Relaxed structures from a DFT study of the etch step (*Si)GeHF2 + HF(g) → *SiH + GeHF3(g) (HF breaking the last Ge-Si back bond) on Si(111), with one H on each top Si atom

They can include metastable forms, forms that only their symmetry keeps from distorting, and reference structures, such as a clean host or a free molecule. Many lattices were held, and may come from another functional. Learned potentials proposed many of the starting structures, and made any amorphous part.

A slab (3 F, 1 Ge, 19 H and 54 Si atoms), relaxed in r2SCAN+rVV10 with the first 27 atoms held:
77
Lattice="11.531 0 0 -5.7655 9.9861 0 0 0 27.5" pbc="T T F"
H 1.922 1.11 6
H 5.765 1.11 6
H 9.609 1.11 6
H 0 4.438 6
H 3.844 4.438 6
H 7.687 4.438 6
H -1.922 7.767 6
H 1.922 7.767 6
H 5.766 7.767 6
Si 1.922 1.11 7.496
Si 5.765 1.11 7.496
Si 9.609 1.11 7.496
Si 0 4.438 7.496
Si 3.844 4.438 7.496
Si 7.687 4.438 7.496
Si -1.922 7.767 7.496
Si 1.922 7.767 7.496
Si 5.766 7.767 7.496
Si 0 0 8.28
Si 3.844 0 8.28
Si 7.687 0 8.28
Si -1.922 3.329 8.28
Si 1.922 3.329 8.28
Si 5.766 3.329 8.28
Si -3.844 6.657 8.28
Si 0 6.657 8.28
Si 3.844 6.657 8.28
Si -0.001 0.005 10.626
Si 7.685 -0.001 10.624
Si -1.917 3.326 10.628
Si 1.92 3.329 10.631
Si 5.766 3.329 10.632
Si 0.003 6.658 10.627
Si 3.844 6.655 10.633
Si 7.687 6.654 10.625
Si -1.92 9.984 10.623
Si 0.003 2.22 11.429
Si 3.843 2.216 11.41
Si 7.691 2.217 11.408
Si -1.919 5.547 11.401
Si 1.922 5.547 11.427
Si 5.767 5.548 11.429
Si -3.843 8.874 11.394
Si 0 8.877 11.412
Si 3.843 8.878 11.406
Si -1.908 5.545 13.742
Si -3.829 8.883 13.735
Si 0.007 2.222 13.786
Si 3.844 2.202 13.761
Si 7.694 2.214 13.754
Si 1.916 5.549 13.784
Si 5.794 5.546 13.792
Si 0.001 8.872 13.761
Si 3.828 8.884 13.752
Si 1.923 1.096 14.537
Si 5.774 1.105 14.521
Si 9.612 1.11 14.528
Si 3.858 4.43 14.499
Si 7.722 4.425 14.528
Si -1.923 7.76 14.514
Si 1.921 7.771 14.54
Si 5.768 7.792 14.482
Si -0.006 4.441 14.552
H 1.938 1.018 16.024
H 5.771 1.113 16.017
H 9.596 1.098 16.022
H 7.759 4.397 16.017
H -0.07 4.481 16.038
H -1.939 7.762 16.008
H 1.916 7.802 16.03
H 5.765 7.887 15.987
Ge 3.592 4.293 16.866
F 2.078 3.405 16.989
H 5.8 6.593 16.966
F 5.929 5.734 17.314
F 3.096 5.859 17.456
H 4.48 3.637 17.915

A slab (3 F, 1 Ge, 19 H and 54 Si atoms), relaxed in r2SCAN+rVV10 with the first 27 atoms held:
77
Lattice="11.531 0 0 -5.7655 9.9861 0 0 0 27.5" pbc="T T F"
H 1.922 1.11 6
H 5.765 1.11 6
H 9.609 1.11 6
H 0 4.438 6
H 3.844 4.438 6
H 7.687 4.438 6
H -1.922 7.767 6
H 1.922 7.767 6
H 5.766 7.767 6
Si 1.922 1.11 7.496
Si 5.765 1.11 7.496
Si 9.609 1.11 7.496
Si 0 4.438 7.496
Si 3.844 4.438 7.496
Si 7.687 4.438 7.496
Si -1.922 7.767 7.496
Si 1.922 7.767 7.496
Si 5.766 7.767 7.496
Si 0 0 8.28
Si 3.844 0 8.28
Si 7.687 0 8.28
Si -1.922 3.329 8.28
Si 1.922 3.329 8.28
Si 5.766 3.329 8.28
Si -3.844 6.657 8.28
Si 0 6.657 8.28
Si 3.844 6.657 8.28
Si 0.001 0.002 10.625
Si 3.844 0.001 10.627
Si 7.688 0 10.627
Si -1.92 3.327 10.628
Si 1.922 3.331 10.631
Si 5.765 3.326 10.629
Si 0.003 6.657 10.63
Si 3.842 6.657 10.629
Si 7.688 6.654 10.624
Si 0.002 2.219 11.418
Si 3.842 2.219 11.419
Si 7.689 2.219 11.413
Si -1.921 5.546 11.408
Si 1.924 5.547 11.43
Si 5.766 5.547 11.409
Si -3.843 8.872 11.403
Si 0 8.878 11.411
Si 3.846 8.877 11.408
Si -3.842 8.868 13.747
Si 0.005 2.216 13.771
Si 3.842 2.215 13.773
Si 7.688 2.218 13.764
Si -1.921 5.547 13.756
Si 5.768 5.547 13.757
Si 1.925 5.551 13.789
Si 0.001 8.878 13.759
Si 3.846 8.878 13.756
Si 1.923 1.091 14.523
Si 5.767 1.108 14.526
Si 9.611 1.108 14.522
Si -0.005 4.438 14.527
Si 3.853 4.436 14.529
Si 7.69 4.438 14.52
Si -1.92 7.766 14.516
Si 1.924 7.779 14.526
Si 5.767 7.766 14.516
H 1.923 1.035 16.012
H 5.77 1.105 16.022
H 9.607 1.101 16.017
H -0.049 4.447 16.022
H 3.9 4.443 16.022
H 7.692 4.441 16.016
H -1.925 7.767 16.012
H 1.925 7.817 16.017
H 5.772 7.77 16.012
F 1.916 3.075 17.459
F 1.976 5.815 17.666
Ge 2.084 4.366 18.567
F 3.694 4.286 19.136
H 1.071 4.305 19.682

A slab (3 F, 1 Ge, 19 H and 54 Si atoms), relaxed in r2SCAN+rVV10 with the first 27 atoms held:
77
Lattice="11.531 0 0 -5.7655 9.9861 0 0 0 27.5" pbc="T T F"
H 1.922 1.11 6
H 5.765 1.11 6
H 9.609 1.11 6
H 0 4.438 6
H 3.844 4.438 6
H 7.687 4.438 6
H -1.922 7.767 6
H 1.922 7.767 6
H 5.766 7.767 6
Si 1.922 1.11 7.496
Si 5.765 1.11 7.496
Si 9.609 1.11 7.496
Si 0 4.438 7.496
Si 3.844 4.438 7.496
Si 7.687 4.438 7.496
Si -1.922 7.767 7.496
Si 1.922 7.767 7.496
Si 5.766 7.767 7.496
Si 0 0 8.28
Si 3.844 0 8.28
Si 7.687 0 8.28
Si -1.922 3.329 8.28
Si 1.922 3.329 8.28
Si 5.766 3.329 8.28
Si -3.844 6.657 8.28
Si 0 6.657 8.28
Si 3.844 6.657 8.28
Si 7.689 -0.001 10.628
Si -1.922 3.329 10.626
Si 1.923 3.325 10.628
Si 5.767 3.328 10.631
Si -3.844 6.658 10.629
Si -0.005 6.658 10.626
Si 3.845 6.659 10.629
Si -5.765 9.984 10.627
Si -1.921 9.982 10.627
Si -0.001 2.217 11.41
Si 3.846 2.213 11.415
Si 7.691 2.219 11.412
Si -1.924 5.546 11.417
Si 1.919 5.548 11.399
Si 5.766 5.548 11.419
Si -3.842 8.876 11.414
Si 0.003 8.875 11.414
Si 3.845 8.877 11.418
Si 1.902 5.556 13.748
Si -0.001 2.213 13.757
Si 3.846 2.183 13.77
Si 7.692 2.218 13.76
Si -1.927 5.552 13.768
Si 5.784 5.56 13.776
Si -3.841 8.873 13.763
Si 0.001 8.87 13.762
Si 3.849 8.875 13.77
Si 3.839 4.429 14.447
Si 1.911 1.101 14.536
Si 5.786 1.098 14.532
Si 9.61 1.109 14.528
Si -0.007 4.43 14.52
Si 7.693 4.429 14.542
Si -1.92 7.769 14.535
Si 1.926 7.767 14.531
Si 5.771 7.777 14.546
H 1.9 1.11 16.028
H 5.82 1.08 16.02
H 9.611 1.116 16.022
H 0.008 4.434 16.015
H 7.692 4.43 16.035
H 1.921 7.746 16.026
H -1.92 7.77 16.028
H 5.788 7.79 16.036
Ge 3.761 4.45 16.823
F 5.063 3.406 17.441
F 4.287 6.005 17.401
H 2.563 4.064 17.693
F 3.912 1.128 17.806
H 4.466 1.885 17.781

A slab (3 F, 1 Ge, 19 H and 54 Si atoms), relaxed in r2SCAN+rVV10 with the first 27 atoms held:
77
Lattice="11.531 0 0 -5.7655 9.9861 0 0 0 27.5" pbc="T T F"
H 1.922 1.11 6
H 5.765 1.11 6
H 9.609 1.11 6
H 0 4.438 6
H 3.844 4.438 6
H 7.687 4.438 6
H -1.922 7.767 6
H 1.922 7.767 6
H 5.766 7.767 6
Si 1.922 1.11 7.496
Si 5.765 1.11 7.496
Si 9.609 1.11 7.496
Si 0 4.438 7.496
Si 3.844 4.438 7.496
Si 7.687 4.438 7.496
Si -1.922 7.767 7.496
Si 1.922 7.767 7.496
Si 5.766 7.767 7.496
Si 0 0 8.28
Si 3.844 0 8.28
Si 7.687 0 8.28
Si -1.922 3.329 8.28
Si 1.922 3.329 8.28
Si 5.766 3.329 8.28
Si -3.844 6.657 8.28
Si 0 6.657 8.28
Si 3.844 6.657 8.28
Si 7.689 0 10.628
Si -1.922 3.33 10.626
Si 1.923 3.325 10.628
Si 5.766 3.329 10.631
Si -3.843 6.658 10.628
Si -0.006 6.66 10.625
Si 3.845 6.659 10.629
Si -5.765 9.984 10.626
Si -1.92 9.984 10.627
Si -0.001 2.217 11.409
Si 3.846 2.215 11.418
Si 7.69 2.219 11.412
Si -1.923 5.546 11.416
Si 1.918 5.549 11.397
Si 5.767 5.548 11.419
Si -3.842 8.877 11.412
Si 0.002 8.877 11.414
Si 3.845 8.876 11.419
Si 1.901 5.557 13.744
Si 0 2.213 13.756
Si 3.845 2.185 13.775
Si 7.692 2.219 13.759
Si -1.926 5.552 13.766
Si 5.785 5.562 13.776
Si -3.84 8.875 13.76
Si 0.003 8.873 13.763
Si 3.849 8.874 13.771
Si 3.838 4.432 14.445
Si 1.91 1.101 14.537
Si 5.786 1.101 14.535
Si 9.61 1.108 14.526
Si -0.006 4.43 14.519
Si 7.694 4.43 14.54
Si -1.919 7.77 14.531
Si 1.926 7.768 14.531
Si 5.774 7.78 14.545
H 1.894 1.106 16.028
H 5.818 1.09 16.024
H 9.615 1.113 16.021
H 0.012 4.433 16.015
H 7.696 4.431 16.033
H 1.916 7.747 16.024
H -1.92 7.768 16.025
H 5.798 7.796 16.034
Ge 3.743 4.527 16.818
F 4.18 6.139 17.312
F 5.096 3.591 17.495
H 2.559 4.13 17.7
F 3.899 1.342 17.791
H 4.499 2.064 17.815

A slab (3 F, 1 Ge, 19 H and 54 Si atoms), relaxed in r2SCAN+rVV10 with the first 27 atoms held:
77
Lattice="11.531 0 0 -5.7655 9.9861 0 0 0 27.5" pbc="T T F"
H 1.922 1.11 6
H 5.765 1.11 6
H 9.609 1.11 6
H 0 4.438 6
H 3.844 4.438 6
H 7.687 4.438 6
H -1.922 7.767 6
H 1.922 7.767 6
H 5.766 7.767 6
Si 1.922 1.11 7.496
Si 5.765 1.11 7.496
Si 9.609 1.11 7.496
Si 0 4.438 7.496
Si 3.844 4.438 7.496
Si 7.687 4.438 7.496
Si -1.922 7.767 7.496
Si 1.922 7.767 7.496
Si 5.766 7.767 7.496
Si 0 0 8.28
Si 3.844 0 8.28
Si 7.687 0 8.28
Si -1.922 3.329 8.28
Si 1.922 3.329 8.28
Si 5.766 3.329 8.28
Si -3.844 6.657 8.28
Si 0 6.657 8.28
Si 3.844 6.657 8.28
Si 0 0.001 10.627
Si 7.687 0 10.626
Si -1.921 3.329 10.628
Si 1.919 3.329 10.629
Si 5.769 3.331 10.628
Si -3.841 6.66 10.627
Si -0.001 6.657 10.629
Si 3.844 6.658 10.63
Si -1.92 9.982 10.625
Si 0 2.218 11.417
Si 3.845 2.216 11.399
Si 7.69 2.218 11.411
Si -1.923 5.547 11.414
Si 1.922 5.547 11.419
Si 5.769 5.552 11.415
Si -3.843 8.879 11.413
Si 0.002 8.875 11.416
Si 3.843 8.878 11.41
Si 3.848 2.195 13.747
Si -0.001 2.222 13.769
Si 7.694 2.219 13.759
Si -1.921 5.55 13.763
Si 1.901 5.555 13.775
Si 5.796 5.565 13.77
Si -3.838 8.879 13.762
Si -0.001 8.868 13.766
Si 3.843 8.877 13.757
Si 3.855 4.436 14.447
Si 1.92 1.11 14.53
Si 5.777 1.103 14.52
Si 9.611 1.105 14.527
Si -0.012 4.435 14.544
Si 7.701 4.43 14.538
Si -1.924 7.765 14.534
Si 1.928 7.773 14.538
Si 5.767 7.786 14.531
H 1.94 1.116 16.024
H 5.767 1.112 16.015
H 9.603 1.099 16.021
H -0.035 4.444 16.034
H 7.699 4.419 16.03
H -1.925 7.764 16.026
H 1.928 7.772 16.031
H 5.768 7.822 16.02
Ge 3.859 4.348 16.823
F 2.235 4.05 17.373
F 4.128 5.992 17.45
H 4.763 3.485 17.705
F 6.674 6.14 17.822
H 5.74 6.231 17.789
